Relaxed crystal structures

GaAl2As3 (Pbca), relaxed in r2SCAN+rVV10:
{"group": "Pbca", "cell": {"a": 8.004, "b": 6.971, "c": 20.475}, "sites": [["Ga", "8c", 0.1341, 0.088, 0.3897], ["Al", "8c", 0.1334, 0.0883, 0.0565], ["Al", "8c", 0.1328, 0.0873, 0.7233], ["As", "8c", 0.1326, 0.4103, 0.1027], ["As", "8c", 0.1325, 0.4097, 0.4357], ["As", "8c", 0.1325, 0.4099, 0.7688]]}

Mg2GaAlAs2Te2 (Pm), relaxed in r2SCAN+rVV10:
{"group": "Pm", "cell": {"a": 7.694, "b": 4.145, "c": 6.842, "beta": 90.05}, "sites": [["Mg", "1a", 0.643, 0, 0.481], ["Mg", "1b", 0.8509, 0.5, 0.9792], ["Ga", "1a", 0.3005, 0, 0.0106], ["Al", "1b", 0.1907, 0.5, 0.507], ["As", "1a", 0.3204, 0, 0.3704], ["As", "1b", 0.1738, 0.5, 0.8681], ["Te", "1a", 0.6323, 0, 0.8845], ["Te", "1b", 0.8619, 0.5, 0.3838]]}

Be2GaAlAs2Te2 (Pm), relaxed in r2SCAN+rVV10:
{"group": "Pm", "cell": {"a": 6.886, "b": 3.982, "c": 6.569, "beta": 90.1}, "sites": [["Be", "1a", 0.655, 0, 0.49], ["Be", "1b", 0.8455, 0.5, 0.9895], ["Ga", "1a", 0.3148, 0, 0.0152], ["Al", "1b", 0.1842, 0.5, 0.5125], ["As", "1a", 0.3479, 0, 0.3857], ["As", "1b", 0.1526, 0.5, 0.8842], ["Te", "1a", 0.6763, 0, 0.8639], ["Te", "1b", 0.8238, 0.5, 0.3633]]}

MgInSbTe (Pmn21), relaxed in r2SCAN+rVV10:
{"group": "Pmn2_1", "cell": {"a": 4.57, "b": 7.976, "c": 7.516}, "sites": [["In", "2a", 0, 0.0667, 0], ["Sb", "2a", 0, 0.097, 0.3723], ["Mg", "2a", 0, 0.4251, 0.5052], ["Te", "2a", 0, 0.4105, 0.8785]]}

GaAl4As5 (P21), relaxed in r2SCAN+rVV10:
{"group": "P2_1", "cell": {"a": 6.914, "b": 6.576, "c": 10.562, "beta": 109.13}, "sites": [["Ga", "2a", 0.7332, 0, 0.8001], ["Al", "2a", 0.9335, -0.0009, 0.1996], ["Al", "2a", 0.1331, -0.0007, 0.6001], ["Al", "2a", 0.333, -0.0011, -0.0001], ["Al", "2a", 0.5337, -0.001, 0.4003], ["As", "2a", 0.733, 0.3737, 0.7999], ["As", "2a", 0.934, 0.3732, 0.2], ["As", "2a", 0.1331, 0.3732, 0.6003], ["As", "2a", 0.3336, 0.373, 0.0003], ["As", "2a", 0.5334, 0.3732, 0.3997]]}

GaAl4As5 (Cmc21), relaxed in r2SCAN+rVV10:
{"group": "Cmc2_1", "cell": {"a": 19.986, "b": 6.923, "c": 13.114}, "sites": [["Ga", "8b", 0.4002, 0, 0], ["Al", "4a", 0, 0.0008, -0.0003], ["Al", "8b", 0.2001, 0.0001, -0.0004], ["Al", "4a", 0, 0.3336, 0.2491], ["Al", "8b", 0.2, 0.3334, 0.2492], ["Al", "8b", 0.4, 0.3334, 0.2492], ["As", "4a", 0, 0.0002, 0.1864], ["As", "8b", 0.2, 0, 0.1864], ["As", "8b", 0.4, 0.0001, 0.1867], ["As", "4a", 0, 0.3329, 0.437], ["As", "8b", 0.1998, 0.3334, 0.437], ["As", "8b", 0.3999, 0.3331, 0.437]]}

Ga2Al7As9 (P63cm), relaxed in HSEsol:
{"group": "P6_3cm", "cell": {"a": 6.906, "c": 19.58}, "sites": [["Ga", "4b", "1/3", "2/3", 0], ["Al", "2a", 0, 0, 0.0003], ["Al", "6c", 0.3332, 0, 0.1666], ["Al", "6c", 0.6666, 0, 0.3332], ["As", "4b", "1/3", "2/3", 0.1251], ["As", "2a", 0, 0, 0.1253], ["As", "6c", 0.3334, 0, 0.2915], ["As", "6c", 0.6665, 0, 0.458]]}

Ga2Al7As9 (P63cm), relaxed in r2SCAN+rVV10:
{"group": "P6_3cm", "cell": {"a": 6.927, "c": 19.642}, "sites": [["Ga", "4b", "1/3", "2/3", 0], ["Al", "2a", 0, 0, 0.0004], ["Al", "6c", 0.3333, 0, 0.1666], ["Al", "6c", 0.6664, 0, 0.3332], ["As", "4b", "1/3", "2/3", 0.1252], ["As", "2a", 0, 0, 0.1253], ["As", "6c", 0.3333, 0, 0.2916], ["As", "6c", 0.6669, 0, 0.4579]]}

Ga2Al7As9 (P3m1), relaxed in r2SCAN+rVV10:
{"group": "P3m1", "cell": {"a": 4.004, "c": 29.396}, "sites": [["Ga", "1a", 0, 0, 0], ["Ga", "1b", "1/3", "2/3", 0.1106], ["Al", "1c", "2/3", "1/3", 0.2214], ["Al", "1a", 0, 0, 0.3328], ["Al", "1b", "1/3", "2/3", 0.444], ["Al", "1c", "2/3", "1/3", 0.5552], ["Al", "1a", 0, 0, 0.6665], ["Al", "1b", "1/3", "2/3", 0.7777], ["Al", "1c", "2/3", "1/3", 0.8888], ["As", "1a", 0, 0, 0.083], ["As", "1b", "1/3", "2/3", 0.1939], ["As", "1c", "2/3", "1/3", 0.3049], ["As", "1a", 0, 0, 0.4162], ["As", "1b", "1/3", "2/3", 0.5274], ["As", "1c", "2/3", "1/3", 0.6387], ["As", "1a", 0, 0, 0.7499], ["As", "1b", "1/3", "2/3", 0.8611], ["As", "1c", "2/3", "1/3", 0.9722]]}

Ga2Al7As9 (P31m), relaxed in r2SCAN+rVV10:
{"group": "P31m", "cell": {"a": 6.935, "c": 9.801}, "sites": [["Ga", "2b", "1/3", "2/3", 0], ["Al", "1a", 0, 0, 0.0006], ["Al", "3c", 0.3333, 0, 0.3328], ["Al", "3c", 0.6665, 0, 0.6665], ["As", "2b", "1/3", "2/3", 0.25], ["As", "1a", 0, 0, 0.2502], ["As", "3c", 0.3334, 0, 0.5832], ["As", "3c", 0.6667, 0, 0.9166]]}
